Relaxed crystal structures

Cd16MnSi15N32 (P1), relaxed in r2SCAN:
{"group": "P1", "cell": {"a": 10.073, "b": 10.11, "c": 10.084, "alpha": 117.12, "beta": 96.47, "gamma": 115.27}, "sites": [["Cd", "1a", 0.0998, 0.5381, 0.5624], ["Cd", "1a", 0.8969, 0.2127, 0.1885], ["Cd", "1a", 0.5195, 0.962, 0.065], ["Cd", "1a", 0.475, 0.7905, 0.6904], ["Cd", "1a", 0.5996, 0.5405, 0.0635], ["Cd", "1a", 0.3961, 0.2113, 0.6881], ["Cd", "1a", 0.0214, 0.9617, 0.5621], ["Cd", "1a", 0.9769, 0.7902, 0.1887], ["Cd", "1a", 0.6002, 0.0415, 0.5639], ["Cd", "1a", 0.3979, 0.7073, 0.1896], ["Cd", "1a", 0.0208, 0.4614, 0.0621], ["Cd", "1a", 0.9715, 0.2862, 0.6891], ["Cd", "1a", 0.0975, 0.0374, 0.0605], ["Cd", "1a", 0.8971, 0.7122, 0.6887], ["Cd", "1a", 0.5232, 0.4699, 0.5673], ["Cd", "1a", 0.4755, 0.2915, 0.1889], ["Mn", "1a", 0.3473, 0.0316, 0.3112], ["Si", "1a", 0.6529, 0.2174, 0.937], ["Si", "1a", 0.2779, 0.9657, 0.8118], ["Si", "1a", 0.722, 0.2882, 0.4398], ["Si", "1a", 0.8411, 0.03, 0.8119], ["Si", "1a", 0.1536, 0.2201, 0.439], ["Si", "1a", 0.7787, 0.9695, 0.3125], ["Si", "1a", 0.2161, 0.2784, 0.9361], ["Si", "1a", 0.8423, 0.5315, 0.3117], ["Si", "1a", 0.149, 0.7084, 0.9306], ["Si", "1a", 0.7769, 0.4672, 0.8117], ["Si", "1a", 0.2137, 0.7749, 0.4363], ["Si", "1a", 0.3406, 0.5285, 0.8111], ["Si", "1a", 0.654, 0.7188, 0.4374], ["Si", "1a", 0.2783, 0.4664, 0.3112], ["Si", "1a", 0.7163, 0.7811, 0.9382], ["N", "1a", 0.2998, 0.8347, 0.1166], ["N", "1a", 0.6887, 0.0674, 0.7963], ["N", "1a", 0.2683, 0.8151, 0.6267], ["N", "1a", 0.7263, 0.1072, 0.2977], ["N", "1a", 0.1443, 0.8463, 0.872], ["N", "1a", 0.8494, 0.9745, 0.9528], ["N", "1a", 0.5187, 0.7238, 0.8728], ["N", "1a", 0.4743, 0.098, 0.9525], ["N", "1a", 0.806, 0.8546, 0.6264], ["N", "1a", 0.185, 0.0678, 0.2947], ["N", "1a", 0.7691, 0.8185, 0.1275], ["N", "1a", 0.2247, 0.1017, 0.7956], ["N", "1a", 0.6453, 0.851, 0.3732], ["N", "1a", 0.3496, 0.9703, 0.457], ["N", "1a", 0.0198, 0.7245, 0.3711], ["N", "1a", 0.9748, 0.1003, 0.4533], ["N", "1a", 0.8051, 0.3545, 0.1259], ["N", "1a", 0.185, 0.5598, 0.7902], ["N", "1a", 0.7693, 0.3187, 0.6267], ["N", "1a", 0.2231, 0.6004, 0.2945], ["N", "1a", 0.6428, 0.3481, 0.8714], ["N", "1a", 0.3498, 0.4713, 0.9507], ["N", "1a", 0.0196, 0.2232, 0.8722], ["N", "1a", 0.9723, 0.5959, 0.9509], ["N", "1a", 0.3068, 0.354, 0.626], ["N", "1a", 0.6901, 0.5693, 0.297], ["N", "1a", 0.2686, 0.3158, 0.1257], ["N", "1a", 0.7272, 0.6065, 0.7984], ["N", "1a", 0.1444, 0.3488, 0.3715], ["N", "1a", 0.8581, 0.4794, 0.4541], ["N", "1a", 0.5329, 0.2489, 0.3818], ["N", "1a", 0.4745, 0.6017, 0.4521]]}

Cd16TcSi15N32 (P1), relaxed in r2SCAN:
{"group": "P1", "cell": {"a": 10.117, "b": 10.132, "c": 10.122, "alpha": 117.23, "beta": 96.7, "gamma": 115.25}, "sites": [["Cd", "1a", 0.0998, 0.5381, 0.5624], ["Cd", "1a", 0.8991, 0.2145, 0.1863], ["Cd", "1a", 0.5254, 0.9648, 0.0592], ["Cd", "1a", 0.4759, 0.7917, 0.6874], ["Cd", "1a", 0.6013, 0.5429, 0.0614], ["Cd", "1a", 0.3976, 0.2157, 0.6928], ["Cd", "1a", 0.022, 0.9632, 0.5598], ["Cd", "1a", 0.9741, 0.7888, 0.1855], ["Cd", "1a", 0.6019, 0.0425, 0.5626], ["Cd", "1a", 0.3994, 0.7075, 0.187], ["Cd", "1a", 0.0225, 0.4639, 0.0618], ["Cd", "1a", 0.9718, 0.2883, 0.6894], ["Cd", "1a", 0.0966, 0.0383, 0.0587], ["Cd", "1a", 0.8995, 0.7156, 0.6884], ["Cd", "1a", 0.5234, 0.4701, 0.5647], ["Cd", "1a", 0.4764, 0.2952, 0.1807], ["Tc", "1a", 0.3527, 0.04, 0.3166], ["Si", "1a", 0.6554, 0.2197, 0.9347], ["Si", "1a", 0.2786, 0.9663, 0.8104], ["Si", "1a", 0.7273, 0.2909, 0.4372], ["Si", "1a", 0.8419, 0.0314, 0.8101], ["Si", "1a", 0.1507, 0.2222, 0.438], ["Si", "1a", 0.7791, 0.9707, 0.3108], ["Si", "1a", 0.216, 0.279, 0.9343], ["Si", "1a", 0.8438, 0.5334, 0.3102], ["Si", "1a", 0.1535, 0.7125, 0.9299], ["Si", "1a", 0.78, 0.4699, 0.8099], ["Si", "1a", 0.2139, 0.7746, 0.4382], ["Si", "1a", 0.3417, 0.5293, 0.8092], ["Si", "1a", 0.6557, 0.7205, 0.4355], ["Si", "1a", 0.2795, 0.4683, 0.3102], ["Si", "1a", 0.717, 0.782, 0.9355], ["N", "1a", 0.3112, 0.8392, 0.1124], ["N", "1a", 0.6905, 0.0692, 0.7946], ["N", "1a", 0.2662, 0.8117, 0.6265], ["N", "1a", 0.729, 0.1093, 0.2956], ["N", "1a", 0.147, 0.8497, 0.8725], ["N", "1a", 0.8489, 0.9753, 0.95], ["N", "1a", 0.5197, 0.7228, 0.8681], ["N", "1a", 0.4765, 0.1002, 0.9482], ["N", "1a", 0.8077, 0.8564, 0.6247], ["N", "1a", 0.1755, 0.0673, 0.2909], ["N", "1a", 0.7687, 0.8198, 0.1251], ["N", "1a", 0.2243, 0.1016, 0.7944], ["N", "1a", 0.6466, 0.8522, 0.3712], ["N", "1a", 0.3521, 0.9721, 0.4665], ["N", "1a", 0.0214, 0.7259, 0.37], ["N", "1a", 0.9741, 0.1033, 0.4538], ["N", "1a", 0.807, 0.3564, 0.1245], ["N", "1a", 0.1865, 0.5606, 0.7897], ["N", "1a", 0.7695, 0.3203, 0.6235], ["N", "1a", 0.2255, 0.6032, 0.2943], ["N", "1a", 0.6474, 0.352, 0.8706], ["N", "1a", 0.3507, 0.4705, 0.9474], ["N", "1a", 0.0204, 0.2249, 0.8712], ["N", "1a", 0.9766, 0.5991, 0.9496], ["N", "1a", 0.3074, 0.3544, 0.6233], ["N", "1a", 0.693, 0.5726, 0.2952], ["N", "1a", 0.2682, 0.3173, 0.124], ["N", "1a", 0.7292, 0.608, 0.796], ["N", "1a", 0.1459, 0.3528, 0.3717], ["N", "1a", 0.8602, 0.4829, 0.4533], ["N", "1a", 0.5388, 0.2517, 0.3702], ["N", "1a", 0.4767, 0.6023, 0.4499]]}

Cd15MnSi16N32 (P1), relaxed in r2SCAN:
{"group": "P1", "cell": {"a": 10.063, "b": 10.059, "c": 10.057, "alpha": 117.22, "beta": 96.45, "gamma": 115.45}, "sites": [["Mn", "1a", 0.1042, 0.5435, 0.5649], ["Cd", "1a", 0.9032, 0.2154, 0.1921], ["Cd", "1a", 0.5253, 0.9634, 0.0627], ["Cd", "1a", 0.4734, 0.7867, 0.6881], ["Cd", "1a", 0.5993, 0.538, 0.0633], ["Cd", "1a", 0.4009, 0.2132, 0.6892], ["Cd", "1a", 0.024, 0.9626, 0.5624], ["Cd", "1a", 0.9776, 0.7894, 0.1881], ["Cd", "1a", 0.5998, 0.0373, 0.5616], ["Cd", "1a", 0.4006, 0.7134, 0.1889], ["Cd", "1a", 0.0236, 0.4618, 0.062], ["Cd", "1a", 0.9774, 0.2905, 0.6878], ["Cd", "1a", 0.0987, 0.0374, 0.0619], ["Cd", "1a", 0.9007, 0.71, 0.6862], ["Cd", "1a", 0.525, 0.4625, 0.5624], ["Cd", "1a", 0.4741, 0.2867, 0.1871], ["Si", "1a", 0.3448, 0.0311, 0.3114], ["Si", "1a", 0.6557, 0.2163, 0.9357], ["Si", "1a", 0.2792, 0.9652, 0.8098], ["Si", "1a", 0.722, 0.2807, 0.4366], ["Si", "1a", 0.8432, 0.0294, 0.8109], ["Si", "1a", 0.1571, 0.2202, 0.4381], ["Si", "1a", 0.7816, 0.9664, 0.3109], ["Si", "1a", 0.218, 0.28, 0.9363], ["Si", "1a", 0.8452, 0.529, 0.3117], ["Si", "1a", 0.1565, 0.7169, 0.9344], ["Si", "1a", 0.7814, 0.4671, 0.8111], ["Si", "1a", 0.2175, 0.7787, 0.4357], ["Si", "1a", 0.3434, 0.5307, 0.8102], ["Si", "1a", 0.6563, 0.7161, 0.4366], ["Si", "1a", 0.2804, 0.4684, 0.313], ["Si", "1a", 0.7194, 0.7801, 0.9364], ["N", "1a", 0.3088, 0.8541, 0.1246], ["N", "1a", 0.6897, 0.0646, 0.794], ["N", "1a", 0.2627, 0.8065, 0.6225], ["N", "1a", 0.7287, 0.1025, 0.2947], ["N", "1a", 0.146, 0.8494, 0.872], ["N", "1a", 0.853, 0.9757, 0.9533], ["N", "1a", 0.5231, 0.7248, 0.872], ["N", "1a", 0.476, 0.0969, 0.9498], ["N", "1a", 0.809, 0.8528, 0.6257], ["N", "1a", 0.1931, 0.0701, 0.2962], ["N", "1a", 0.7717, 0.8152, 0.1251], ["N", "1a", 0.2286, 0.1038, 0.7951], ["N", "1a", 0.6476, 0.8476, 0.3713], ["N", "1a", 0.3525, 0.9742, 0.4524], ["N", "1a", 0.0219, 0.7244, 0.37], ["N", "1a", 0.978, 0.0988, 0.4519], ["N", "1a", 0.8081, 0.3523, 0.125], ["N", "1a", 0.1911, 0.5684, 0.7875], ["N", "1a", 0.7712, 0.3157, 0.6253], ["N", "1a", 0.2285, 0.6042, 0.2945], ["N", "1a", 0.6475, 0.3494, 0.8723], ["N", "1a", 0.3511, 0.4749, 0.9516], ["N", "1a", 0.0216, 0.224, 0.8702], ["N", "1a", 0.9783, 0.5981, 0.951], ["N", "1a", 0.3102, 0.3541, 0.6262], ["N", "1a", 0.6912, 0.5642, 0.2965], ["N", "1a", 0.2694, 0.3163, 0.1262], ["N", "1a", 0.7297, 0.6044, 0.7951], ["N", "1a", 0.1484, 0.3593, 0.382], ["N", "1a", 0.8629, 0.4748, 0.4536], ["N", "1a", 0.525, 0.2253, 0.3716], ["N", "1a", 0.4772, 0.599, 0.4524]]}

Cd16ReSi15N32 (P1), relaxed in r2SCAN:
{"group": "P1", "cell": {"a": 10.129, "b": 10.144, "c": 10.131, "alpha": 117.2, "beta": 96.65, "gamma": 115.33}, "sites": [["Cd", "1a", 0.0998, 0.5381, 0.5624], ["Cd", "1a", 0.8992, 0.2143, 0.1864], ["Cd", "1a", 0.5271, 0.9642, 0.0577], ["Cd", "1a", 0.4761, 0.7912, 0.6873], ["Cd", "1a", 0.6015, 0.5423, 0.0613], ["Cd", "1a", 0.3984, 0.2167, 0.695], ["Cd", "1a", 0.0221, 0.9629, 0.5603], ["Cd", "1a", 0.9714, 0.7862, 0.1849], ["Cd", "1a", 0.6039, 0.0425, 0.5638], ["Cd", "1a", 0.4003, 0.7053, 0.1865], ["Cd", "1a", 0.0226, 0.4629, 0.0616], ["Cd", "1a", 0.9724, 0.2877, 0.6895], ["Cd", "1a", 0.0957, 0.038, 0.0567], ["Cd", "1a", 0.8995, 0.7151, 0.6882], ["Cd", "1a", 0.5245, 0.4724, 0.5665], ["Cd", "1a", 0.4773, 0.2957, 0.1813], ["Re", "1a", 0.3496, 0.0366, 0.3144], ["Si", "1a", 0.6558, 0.2196, 0.9351], ["Si", "1a", 0.2792, 0.9664, 0.8108], ["Si", "1a", 0.7277, 0.29, 0.4376], ["Si", "1a", 0.8419, 0.0309, 0.8102], ["Si", "1a", 0.1508, 0.2232, 0.4388], ["Si", "1a", 0.7794, 0.9705, 0.3108], ["Si", "1a", 0.2159, 0.2784, 0.9344], ["Si", "1a", 0.8438, 0.5329, 0.3103], ["Si", "1a", 0.1528, 0.7112, 0.9287], ["Si", "1a", 0.7804, 0.4697, 0.8101], ["Si", "1a", 0.2136, 0.7736, 0.4383], ["Si", "1a", 0.3418, 0.5287, 0.8091], ["Si", "1a", 0.6562, 0.7204, 0.4358], ["Si", "1a", 0.2799, 0.4683, 0.3104], ["Si", "1a", 0.7172, 0.7814, 0.9356], ["N", "1a", 0.3106, 0.8394, 0.1128], ["N", "1a", 0.6908, 0.069, 0.7954], ["N", "1a", 0.2668, 0.8123, 0.6268], ["N", "1a", 0.7286, 0.1085, 0.2957], ["N", "1a", 0.1478, 0.8495, 0.8729], ["N", "1a", 0.8486, 0.9747, 0.9501], ["N", "1a", 0.5199, 0.7218, 0.8681], ["N", "1a", 0.4769, 0.1002, 0.9487], ["N", "1a", 0.8076, 0.8562, 0.625], ["N", "1a", 0.1772, 0.0684, 0.2917], ["N", "1a", 0.7691, 0.8199, 0.1253], ["N", "1a", 0.2246, 0.1013, 0.795], ["N", "1a", 0.6473, 0.852, 0.3714], ["N", "1a", 0.3516, 0.9713, 0.4646], ["N", "1a", 0.0217, 0.7255, 0.3704], ["N", "1a", 0.9744, 0.1029, 0.4532], ["N", "1a", 0.8071, 0.3563, 0.1248], ["N", "1a", 0.1872, 0.5608, 0.7901], ["N", "1a", 0.7699, 0.3201, 0.6238], ["N", "1a", 0.2262, 0.6035, 0.2948], ["N", "1a", 0.6479, 0.3516, 0.8707], ["N", "1a", 0.3504, 0.4697, 0.9471], ["N", "1a", 0.0205, 0.2241, 0.8713], ["N", "1a", 0.9769, 0.5991, 0.9498], ["N", "1a", 0.3074, 0.3539, 0.6233], ["N", "1a", 0.6934, 0.5725, 0.2957], ["N", "1a", 0.2685, 0.3174, 0.1243], ["N", "1a", 0.7298, 0.6078, 0.7967], ["N", "1a", 0.1463, 0.3527, 0.3717], ["N", "1a", 0.8592, 0.4817, 0.453], ["N", "1a", 0.5372, 0.2487, 0.372], ["N", "1a", 0.4769, 0.6021, 0.4496]]}

Cd16RuSi15N32 (P1), relaxed in r2SCAN:
{"group": "P1", "cell": {"a": 10.113, "b": 10.127, "c": 10.122, "alpha": 117.27, "beta": 96.57, "gamma": 115.35}, "sites": [["Cd", "1a", 0.0998, 0.5381, 0.5624], ["Cd", "1a", 0.8996, 0.2145, 0.1864], ["Cd", "1a", 0.5255, 0.9653, 0.0598], ["Cd", "1a", 0.4763, 0.7914, 0.6881], ["Cd", "1a", 0.6014, 0.5424, 0.0621], ["Cd", "1a", 0.3986, 0.2172, 0.6938], ["Cd", "1a", 0.0232, 0.9638, 0.5604], ["Cd", "1a", 0.9746, 0.7882, 0.1857], ["Cd", "1a", 0.6037, 0.0418, 0.5632], ["Cd", "1a", 0.4, 0.709, 0.1877], ["Cd", "1a", 0.0234, 0.4645, 0.0619], ["Cd", "1a", 0.9729, 0.2882, 0.6892], ["Cd", "1a", 0.0971, 0.0386, 0.0574], ["Cd", "1a", 0.8993, 0.7151, 0.6879], ["Cd", "1a", 0.5239, 0.4694, 0.5644], ["Cd", "1a", 0.4762, 0.2939, 0.1831], ["Ru", "1a", 0.3504, 0.0363, 0.3169], ["Si", "1a", 0.6558, 0.2199, 0.9353], ["Si", "1a", 0.2793, 0.9669, 0.8108], ["Si", "1a", 0.7265, 0.2887, 0.4368], ["Si", "1a", 0.8426, 0.0316, 0.8104], ["Si", "1a", 0.1519, 0.2215, 0.437], ["Si", "1a", 0.7799, 0.97, 0.3104], ["Si", "1a", 0.217, 0.2799, 0.9348], ["Si", "1a", 0.8442, 0.5331, 0.3104], ["Si", "1a", 0.1534, 0.7126, 0.9299], ["Si", "1a", 0.7803, 0.4694, 0.8098], ["Si", "1a", 0.2153, 0.7758, 0.4389], ["Si", "1a", 0.3424, 0.5295, 0.8091], ["Si", "1a", 0.6561, 0.7201, 0.4356], ["Si", "1a", 0.2801, 0.4689, 0.3105], ["Si", "1a", 0.7177, 0.7816, 0.9355], ["N", "1a", 0.3115, 0.8396, 0.1113], ["N", "1a", 0.691, 0.0692, 0.7953], ["N", "1a", 0.2676, 0.8127, 0.627], ["N", "1a", 0.7292, 0.108, 0.2952], ["N", "1a", 0.1465, 0.849, 0.8715], ["N", "1a", 0.8498, 0.9753, 0.9502], ["N", "1a", 0.5207, 0.7232, 0.8686], ["N", "1a", 0.4768, 0.101, 0.9494], ["N", "1a", 0.8082, 0.8566, 0.6247], ["N", "1a", 0.1755, 0.0656, 0.2876], ["N", "1a", 0.7697, 0.8192, 0.1248], ["N", "1a", 0.225, 0.1022, 0.795], ["N", "1a", 0.6472, 0.8513, 0.3705], ["N", "1a", 0.3555, 0.9755, 0.4701], ["N", "1a", 0.0223, 0.7262, 0.3708], ["N", "1a", 0.975, 0.1027, 0.4532], ["N", "1a", 0.8077, 0.3564, 0.1247], ["N", "1a", 0.1875, 0.5614, 0.79], ["N", "1a", 0.7704, 0.3196, 0.6237], ["N", "1a", 0.2261, 0.6038, 0.2945], ["N", "1a", 0.6478, 0.352, 0.8711], ["N", "1a", 0.3515, 0.4717, 0.948], ["N", "1a", 0.0212, 0.2254, 0.8715], ["N", "1a", 0.9765, 0.5988, 0.9495], ["N", "1a", 0.3076, 0.3542, 0.623], ["N", "1a", 0.693, 0.5715, 0.2954], ["N", "1a", 0.2697, 0.3185, 0.1245], ["N", "1a", 0.7296, 0.6075, 0.796], ["N", "1a", 0.1463, 0.3527, 0.3716], ["N", "1a", 0.8592, 0.4816, 0.4529], ["N", "1a", 0.5377, 0.2503, 0.373], ["N", "1a", 0.4769, 0.6027, 0.4504]]}

Cd15CrSi16N32 (P1), relaxed in r2SCAN:
{"group": "P1", "cell": {"a": 10.053, "b": 10.071, "c": 10.05, "alpha": 117.3, "beta": 96.16, "gamma": 115.59}, "sites": [["Cr", "1a", 0.0955, 0.5382, 0.5694], ["Cd", "1a", 0.9038, 0.2164, 0.1923], ["Cd", "1a", 0.5265, 0.9639, 0.0621], ["Cd", "1a", 0.4694, 0.7849, 0.6877], ["Cd", "1a", 0.5993, 0.538, 0.0634], ["Cd", "1a", 0.4006, 0.2122, 0.6891], ["Cd", "1a", 0.0246, 0.9631, 0.5635], ["Cd", "1a", 0.9787, 0.7905, 0.1883], ["Cd", "1a", 0.5996, 0.0379, 0.5621], ["Cd", "1a", 0.4005, 0.7146, 0.1899], ["Cd", "1a", 0.0243, 0.4625, 0.0625], ["Cd", "1a", 0.9785, 0.2913, 0.6875], ["Cd", "1a", 0.0979, 0.0356, 0.0606], ["Cd", "1a", 0.8995, 0.7093, 0.6837], ["Cd", "1a", 0.5253, 0.4631, 0.563], ["Cd", "1a", 0.4729, 0.2875, 0.1877], ["Si", "1a", 0.3454, 0.0324, 0.3115], ["Si", "1a", 0.6552, 0.2162, 0.9355], ["Si", "1a", 0.2796, 0.9661, 0.8097], ["Si", "1a", 0.7226, 0.2801, 0.4354], ["Si", "1a", 0.8423, 0.0292, 0.8107], ["Si", "1a", 0.1566, 0.2206, 0.4394], ["Si", "1a", 0.7816, 0.9658, 0.311], ["Si", "1a", 0.2172, 0.2806, 0.9378], ["Si", "1a", 0.845, 0.5294, 0.3101], ["Si", "1a", 0.1578, 0.7174, 0.9346], ["Si", "1a", 0.7822, 0.4674, 0.8109], ["Si", "1a", 0.2172, 0.7794, 0.4366], ["Si", "1a", 0.3454, 0.5307, 0.8112], ["Si", "1a", 0.6552, 0.7158, 0.4366], ["Si", "1a", 0.2786, 0.4692, 0.3154], ["Si", "1a", 0.7204, 0.7804, 0.9365], ["N", "1a", 0.3093, 0.8554, 0.1244], ["N", "1a", 0.6883, 0.0635, 0.7936], ["N", "1a", 0.264, 0.8108, 0.6236], ["N", "1a", 0.7287, 0.1014, 0.2941], ["N", "1a", 0.1442, 0.8454, 0.8683], ["N", "1a", 0.8534, 0.9761, 0.9533], ["N", "1a", 0.5244, 0.7246, 0.8722], ["N", "1a", 0.4756, 0.098, 0.9512], ["N", "1a", 0.8079, 0.8522, 0.6255], ["N", "1a", 0.1941, 0.0723, 0.2964], ["N", "1a", 0.7724, 0.8151, 0.125], ["N", "1a", 0.2281, 0.1048, 0.7971], ["N", "1a", 0.6467, 0.8472, 0.3713], ["N", "1a", 0.3524, 0.9745, 0.4515], ["N", "1a", 0.0217, 0.7253, 0.3695], ["N", "1a", 0.9774, 0.0969, 0.452], ["N", "1a", 0.8079, 0.3523, 0.1239], ["N", "1a", 0.1953, 0.5706, 0.7878], ["N", "1a", 0.7723, 0.3166, 0.6248], ["N", "1a", 0.2279, 0.6046, 0.2953], ["N", "1a", 0.6475, 0.3492, 0.8718], ["N", "1a", 0.3513, 0.4755, 0.9531], ["N", "1a", 0.0208, 0.2242, 0.8698], ["N", "1a", 0.9791, 0.5975, 0.9505], ["N", "1a", 0.3103, 0.3532, 0.6268], ["N", "1a", 0.6906, 0.5641, 0.2964], ["N", "1a", 0.2667, 0.316, 0.1278], ["N", "1a", 0.7308, 0.6047, 0.7951], ["N", "1a", 0.146, 0.3613, 0.3867], ["N", "1a", 0.8642, 0.4739, 0.4503], ["N", "1a", 0.5262, 0.2264, 0.3718], ["N", "1a", 0.4759, 0.5983, 0.4528]]}

Cd15NiSi16N32 (P1), relaxed in r2SCAN:
{"group": "P1", "cell": {"a": 10.052, "b": 10.043, "c": 10.043, "alpha": 117.26, "beta": 96.35, "gamma": 115.48}, "sites": [["Ni", "1a", 0.1032, 0.5465, 0.5716], ["Cd", "1a", 0.9058, 0.219, 0.1955], ["Cd", "1a", 0.5262, 0.9644, 0.0629], ["Cd", "1a", 0.4695, 0.7842, 0.6873], ["Cd", "1a", 0.599, 0.5381, 0.0637], ["Cd", "1a", 0.4008, 0.2135, 0.6898], ["Cd", "1a", 0.0237, 0.9629, 0.5624], ["Cd", "1a", 0.9787, 0.7906, 0.188], ["Cd", "1a", 0.5992, 0.0368, 0.5611], ["Cd", "1a", 0.4009, 0.7145, 0.1894], ["Cd", "1a", 0.0228, 0.461, 0.0616], ["Cd", "1a", 0.9786, 0.2925, 0.6878], ["Cd", "1a", 0.0971, 0.0367, 0.0616], ["Cd", "1a", 0.9006, 0.7084, 0.6839], ["Cd", "1a", 0.5256, 0.4634, 0.5626], ["Cd", "1a", 0.4723, 0.2857, 0.1863], ["Si", "1a", 0.3451, 0.0323, 0.3123], ["Si", "1a", 0.6548, 0.2153, 0.9348], ["Si", "1a", 0.2771, 0.963, 0.8086], ["Si", "1a", 0.7235, 0.281, 0.4364], ["Si", "1a", 0.8422, 0.0289, 0.8105], ["Si", "1a", 0.1575, 0.2232, 0.4403], ["Si", "1a", 0.7819, 0.9663, 0.311], ["Si", "1a", 0.217, 0.2798, 0.9366], ["Si", "1a", 0.8452, 0.5285, 0.3109], ["Si", "1a", 0.1567, 0.7173, 0.934], ["Si", "1a", 0.7816, 0.4671, 0.8109], ["Si", "1a", 0.2151, 0.7764, 0.4349], ["Si", "1a", 0.3443, 0.5314, 0.8103], ["Si", "1a", 0.6558, 0.7156, 0.4366], ["Si", "1a", 0.2794, 0.47, 0.3149], ["Si", "1a", 0.72, 0.7807, 0.9366], ["N", "1a", 0.3086, 0.855, 0.1246], ["N", "1a", 0.6881, 0.0631, 0.7927], ["N", "1a", 0.2565, 0.799, 0.6201], ["N", "1a", 0.7286, 0.1019, 0.2941], ["N", "1a", 0.1443, 0.8487, 0.8717], ["N", "1a", 0.853, 0.977, 0.9541], ["N", "1a", 0.5239, 0.7254, 0.8727], ["N", "1a", 0.4743, 0.0953, 0.948], ["N", "1a", 0.8085, 0.8519, 0.6256], ["N", "1a", 0.1943, 0.0736, 0.2974], ["N", "1a", 0.7724, 0.815, 0.1251], ["N", "1a", 0.2278, 0.1032, 0.795], ["N", "1a", 0.6476, 0.8472, 0.371], ["N", "1a", 0.3513, 0.9737, 0.453], ["N", "1a", 0.0208, 0.7244, 0.3686], ["N", "1a", 0.9781, 0.0994, 0.4523], ["N", "1a", 0.8069, 0.351, 0.124], ["N", "1a", 0.193, 0.5707, 0.7847], ["N", "1a", 0.7715, 0.3156, 0.625], ["N", "1a", 0.228, 0.6044, 0.2931], ["N", "1a", 0.6473, 0.3495, 0.8721], ["N", "1a", 0.3501, 0.4751, 0.9518], ["N", "1a", 0.0207, 0.2236, 0.869], ["N", "1a", 0.9787, 0.5973, 0.9503], ["N", "1a", 0.3111, 0.3545, 0.627], ["N", "1a", 0.6903, 0.5627, 0.2966], ["N", "1a", 0.2673, 0.3161, 0.1271], ["N", "1a", 0.7305, 0.6049, 0.795], ["N", "1a", 0.1484, 0.3666, 0.3892], ["N", "1a", 0.867, 0.4751, 0.453], ["N", "1a", 0.5263, 0.2262, 0.3721], ["N", "1a", 0.4765, 0.5991, 0.4525]]}

Cd16FeSi15N32 (P1), relaxed in r2SCAN:
{"group": "P1", "cell": {"a": 10.112, "b": 10.107, "c": 10.074, "alpha": 117.03, "beta": 96.62, "gamma": 115.4}, "sites": [["Cd", "1a", 0.0998, 0.5381, 0.5624], ["Cd", "1a", 0.8975, 0.2112, 0.1866], ["Cd", "1a", 0.5222, 0.9617, 0.0631], ["Cd", "1a", 0.4749, 0.7881, 0.6882], ["Cd", "1a", 0.5988, 0.5378, 0.0617], ["Cd", "1a", 0.396, 0.2124, 0.6885], ["Cd", "1a", 0.0209, 0.9604, 0.5604], ["Cd", "1a", 0.9749, 0.7882, 0.1864], ["Cd", "1a", 0.6006, 0.0395, 0.5619], ["Cd", "1a", 0.3986, 0.7064, 0.1874], ["Cd", "1a", 0.0205, 0.4597, 0.0607], ["Cd", "1a", 0.9715, 0.2858, 0.6891], ["Cd", "1a", 0.0964, 0.035, 0.0591], ["Cd", "1a", 0.897, 0.7111, 0.6878], ["Cd", "1a", 0.5206, 0.4623, 0.5626], ["Cd", "1a", 0.4744, 0.2889, 0.1871], ["Fe", "1a", 0.3435, 0.0291, 0.31], ["Si", "1a", 0.6533, 0.216, 0.9353], ["Si", "1a", 0.2786, 0.9655, 0.8109], ["Si", "1a", 0.7231, 0.2857, 0.4373], ["Si", "1a", 0.8409, 0.0284, 0.8106], ["Si", "1a", 0.1493, 0.2178, 0.4364], ["Si", "1a", 0.7779, 0.9672, 0.3111], ["Si", "1a", 0.2157, 0.2769, 0.935], ["Si", "1a", 0.8423, 0.53, 0.3104], ["Si", "1a", 0.1515, 0.7093, 0.9311], ["Si", "1a", 0.7778, 0.4661, 0.8102], ["Si", "1a", 0.2128, 0.7729, 0.434], ["Si", "1a", 0.3403, 0.5269, 0.8093], ["Si", "1a", 0.6536, 0.7164, 0.4359], ["Si", "1a", 0.2781, 0.4654, 0.3103], ["Si", "1a", 0.7155, 0.7785, 0.936], ["N", "1a", 0.3067, 0.8371, 0.1152], ["N", "1a", 0.689, 0.066, 0.7951], ["N", "1a", 0.2698, 0.8158, 0.6253], ["N", "1a", 0.728, 0.1058, 0.2958], ["N", "1a", 0.1454, 0.8457, 0.8707], ["N", "1a", 0.8489, 0.9724, 0.9512], ["N", "1a", 0.5187, 0.7214, 0.87], ["N", "1a", 0.4749, 0.0975, 0.9511], ["N", "1a", 0.8061, 0.8531, 0.625], ["N", "1a", 0.1775, 0.066, 0.2932], ["N", "1a", 0.7675, 0.8156, 0.1257], ["N", "1a", 0.2246, 0.1006, 0.7943], ["N", "1a", 0.6444, 0.8483, 0.3713], ["N", "1a", 0.3509, 0.9704, 0.4577], ["N", "1a", 0.0198, 0.7231, 0.3696], ["N", "1a", 0.9726, 0.0999, 0.4543], ["N", "1a", 0.8055, 0.3534, 0.1246], ["N", "1a", 0.1857, 0.5594, 0.7898], ["N", "1a", 0.7694, 0.317, 0.625], ["N", "1a", 0.2241, 0.6002, 0.293], ["N", "1a", 0.6434, 0.3468, 0.8696], ["N", "1a", 0.3497, 0.4695, 0.949], ["N", "1a", 0.0197, 0.2219, 0.8716], ["N", "1a", 0.974, 0.5958, 0.95], ["N", "1a", 0.3048, 0.352, 0.6235], ["N", "1a", 0.69, 0.5671, 0.2959], ["N", "1a", 0.2683, 0.3141, 0.1249], ["N", "1a", 0.7269, 0.6042, 0.7961], ["N", "1a", 0.1438, 0.3503, 0.3717], ["N", "1a", 0.8588, 0.4788, 0.4535], ["N", "1a", 0.5338, 0.2422, 0.3768], ["N", "1a", 0.4745, 0.599, 0.4507]]}
